Relaxed structures: C2/m TaTe2(20-1) on I4/mmm Sr4As2O(001)

4 cells of TaTe2(20-1) on 6 of Sr4As2O(001), with [1-32] along [2-10]; the film is strained by +2.7% and −3.7% in the plane and +1.0% along its normal. The learned potential PET-MAD placed the film on the substrate, for up to three pairs of terminations. DFT then relaxed up to 6 Å on each side of the interface, with the rest of the substrate held and the rest of the film rigid, and the same atoms of each slab alone.

The interface (36 As, 18 O, 72 Sr, 24 Ta and 48 Te atoms), relaxed in r2SCAN+rVV10:
198
Lattice="4.8388 9.6777 0 -9.6777 9.6777 0 0 0 50.4" pbc="T T F"
Sr 0.001 0.007 7.43
Sr -4.838 4.846 7.43
Sr 0.001 4.846 7.43
Sr -4.838 9.684 7.43
Sr 0.001 9.684 7.43
Sr -4.838 14.523 7.43
As -2.423 7.254 7.963
As 2.416 7.254 7.963
As -7.262 12.093 7.963
As -2.423 12.093 7.963
As 2.416 12.093 7.963
As -2.423 16.931 7.963
O 0 4.838 10.034
O -4.839 9.676 10.034
O 0 9.676 10.034
O 4.839 9.676 10.034
O -4.839 14.515 10.034
O 0 14.515 10.034
Sr -0.003 2.42 10.163
Sr -2.421 4.838 10.16
Sr 2.418 4.838 10.16
Sr -4.841 7.259 10.163
Sr -0.003 7.259 10.163
Sr -7.26 9.677 10.16
Sr -2.421 9.677 10.16
Sr 2.418 9.677 10.16
Sr -4.841 12.098 10.163
Sr -0.003 12.098 10.163
Sr -2.421 14.516 10.16
Sr -4.841 16.936 10.163
As -2.419 2.419 12.419
As -7.258 7.258 12.419
As -2.419 7.258 12.419
As 2.419 7.258 12.419
As -7.258 12.097 12.419
As -2.419 12.097 12.419
Sr 0 0 13.029
Sr -4.839 4.839 13.029
Sr 0 4.839 13.029
Sr -4.839 9.678 13.029
Sr 0 9.678 13.029
Sr -4.839 14.517 13.029
Sr -2.419 2.419 15.531
Sr -7.258 7.258 15.531
Sr -2.419 7.258 15.531
Sr 2.419 7.258 15.531
Sr -7.258 12.097 15.531
Sr -2.419 12.097 15.531
As 0 0 16.14
As -4.839 4.839 16.14
As 0 4.839 16.14
As -4.839 9.678 16.14
As 0 9.678 16.14
As -4.839 14.517 16.14
O -2.419 2.419 18.355
Sr 0 2.419 18.355
Sr -2.419 4.839 18.355
Sr 2.419 4.839 18.355
O -7.258 7.258 18.355
Sr -4.839 7.258 18.355
O -2.419 7.258 18.355
Sr 0 7.258 18.355
O 2.419 7.258 18.355
Sr -7.258 9.678 18.355
Sr -2.419 9.678 18.355
Sr 2.419 9.678 18.355
O -7.258 12.097 18.355
Sr -4.839 12.097 18.355
O -2.419 12.097 18.355
Sr 0 12.097 18.355
Sr -2.419 14.517 18.355
Sr -4.839 16.936 18.355
As 0 0 20.57
As -4.839 4.839 20.57
As 0 4.839 20.57
As -4.839 9.678 20.57
As 0 9.678 20.57
As -4.839 14.517 20.57
Sr -2.419 2.419 21.18
Sr -7.258 7.258 21.18
Sr -2.419 7.258 21.18
Sr 2.419 7.258 21.18
Sr -7.258 12.097 21.18
Sr -2.419 12.097 21.18
Sr 0 0 23.682
Sr -4.839 4.839 23.682
Sr 0 4.839 23.682
Sr -4.839 9.678 23.682
Sr 0 9.678 23.682
Sr -4.839 14.517 23.682
As -2.419 2.419 24.291
As -7.258 7.258 24.291
As -2.419 7.258 24.291
As 2.419 7.258 24.291
As -7.258 12.097 24.291
As -2.419 12.097 24.291
O -4.833 14.517 26.196
O -0.002 14.514 26.187
O 0.004 4.838 26.334
Sr 0 2.439 26.45
Sr -2.439 4.839 26.489
Sr -4.832 7.224 26.538
Sr -0.007 7.245 26.476
Sr -7.26 9.629 26.524
Sr -2.416 9.683 26.482
O -0.002 9.685 26.532
Sr 2.412 9.674 26.462
Sr -4.84 12.133 26.493
Sr -0.001 12.125 26.517
Sr -7.236 14.549 26.55
Sr -2.412 14.521 26.455
O -4.837 9.686 26.612
O 4.834 9.681 26.595
Sr -4.837 16.905 26.566
As -2.426 2.46 28.647
As -2.412 7.225 28.647
As -7.274 12.101 28.643
As 2.389 7.271 28.655
As -2.409 12.135 28.662
As -2.391 16.852 28.679
Sr -0.126 0.135 29.263
Sr 0.032 9.609 29.278
Sr -4.767 9.735 29.259
Sr -0.092 4.861 29.405
Sr -0.108 14.45 29.682
Sr -4.446 14.489 29.728
Te -7.506 11.631 32.037
Te -0.231 11.645 32.012
Te -1.801 8.454 32.125
Te -5.474 8.428 32.246
Te 1.782 8.503 32.211
Te -4.241 18.058 32.164
Te -3.869 11.464 32.338
Te -1.433 1.8 32.367
Te -3.416 5.204 32.634
Te -2.264 14.88 32.628
Te 0.16 5.219 32.716
Te -5.937 14.883 32.655
Ta -7.308 7.732 34.143
Ta -3.522 7.706 34.106
Ta 3.63 7.709 34.119
Ta -0.026 7.769 34.145
Ta -8.93 10.459 34.132
Ta -1.676 10.5 34.115
Ta -0.359 13.297 34.145
Ta -1.665 3.648 34.225
Ta -6.002 10.567 34.152
Ta 1.267 10.6 34.164
Ta -7.629 13.278 34.178
Ta -4.077 13.341 34.183
Te -5.384 6.171 35.589
Te 1.845 6.176 35.641
Te -4.215 15.852 35.649
Te -1.761 6.181 35.669
Te -3.808 9.599 35.905
Te 3.441 9.601 35.93
Te 0.241 2.863 36.095
Te -5.837 12.585 36.147
Te -2.182 12.574 36.06
Te -7.424 9.429 36.23
Te -0.178 9.46 36.23
Te 1.397 12.606 36.166
Te -3.628 5.287 39.027
Te 0.001 5.287 39.027
Te -6.048 14.965 39.027
Te -2.419 14.965 39.027
Te -5.662 8.347 39.083
Te -2.033 8.347 39.083
Te 1.597 8.347 39.083
Te -4.452 18.024 39.083
Te -1.656 2.025 39.551
Te -7.705 11.702 39.551
Te -4.075 11.702 39.551
Te -0.446 11.702 39.551
Ta -1.792 4.588 40.954
Ta 1.837 4.588 40.954
Ta -3.828 7.363 41.01
Ta -0.199 7.363 41.01
Ta 3.43 7.363 41.01
Ta -4.212 14.266 40.954
Ta -0.583 14.266 40.954
Ta -2.619 17.04 41.01
Ta 0.193 0.469 41.057
Ta -5.855 10.146 41.057
Ta -2.226 10.146 41.057
Ta 1.403 10.146 41.057
Te 0.047 3.034 42.489
Te -6.001 12.712 42.489
Te -2.372 12.712 42.489
Te 1.257 12.712 42.489
Te -5.619 6.365 42.945
Te -1.99 6.365 42.945
Te 1.639 6.365 42.945
Te -4.409 16.043 42.945
Te -7.65 9.454 42.985
Te -4.021 9.454 42.985
Te -0.392 9.454 42.985
Te 3.237 9.454 42.985

The strained slab of C2/m TaTe2(20-1) alone (24 Ta and 48 Te atoms), relaxed in r2SCAN+rVV10:
72
Lattice="4.8388 9.6777 0 -9.6777 9.6777 0 0 0 24" pbc="T T F"
Te -7.457 11.569 6.535
Te -0.199 11.568 6.536
Te -1.792 8.375 6.63
Te -4.213 18.054 6.632
Te -5.465 8.418 6.671
Te 1.794 8.418 6.672
Te -1.406 1.742 6.85
Te -3.825 11.419 6.85
Te -3.418 5.112 7.13
Te 0.209 5.135 7.142
Te -5.838 14.79 7.128
Te -2.211 14.813 7.142
Ta -3.595 7.648 8.568
Ta 3.661 7.647 8.57
Ta -7.262 7.681 8.624
Ta -0.003 7.681 8.624
Ta -8.907 10.435 8.622
Ta -1.649 10.432 8.622
Ta -5.964 10.496 8.637
Ta 1.295 10.495 8.638
Ta -1.567 3.622 8.689
Ta -7.593 13.245 8.671
Ta -0.335 13.245 8.671
Ta -3.991 13.301 8.688
Te -5.375 6.116 10.092
Te -1.754 6.147 10.126
Te 1.883 6.116 10.093
Te -4.174 15.826 10.127
Te -3.778 9.521 10.399
Te 3.48 9.522 10.399
Te 0.282 2.821 10.585
Te -5.788 12.535 10.618
Te -2.139 12.499 10.583
Te 1.47 12.536 10.618
Te -7.405 9.394 10.707
Te -0.147 9.394 10.708
Te -3.593 5.201 13.474
Te 0.036 5.201 13.474
Te -5.627 8.26 13.53
Te -1.998 8.26 13.53
Te 1.632 8.26 13.53
Te -6.013 14.879 13.474
Te -2.384 14.879 13.474
Te -4.417 17.938 13.53
Te -1.621 1.938 13.998
Te -7.67 11.616 13.998
Te -4.041 11.616 13.998
Te -0.411 11.616 13.998
Ta -1.757 4.502 15.401
Ta 1.872 4.502 15.401
Ta -4.177 14.18 15.401
Ta -0.548 14.18 15.401
Ta -3.793 7.276 15.457
Ta -0.164 7.276 15.457
Ta 3.465 7.276 15.457
Ta -9.45 10.06 15.504
Ta -5.821 10.06 15.504
Ta -2.192 10.06 15.504
Ta 1.438 10.06 15.504
Ta -2.584 16.954 15.457
Te 0.082 2.948 16.936
Te -5.966 12.626 16.936
Te -2.337 12.626 16.936
Te 1.292 12.626 16.936
Te -5.584 6.278 17.392
Te -1.955 6.278 17.392
Te 1.674 6.278 17.392
Te -7.615 9.367 17.432
Te -3.986 9.367 17.432
Te -0.357 9.367 17.432
Te 3.272 9.367 17.432
Te -4.374 15.956 17.392
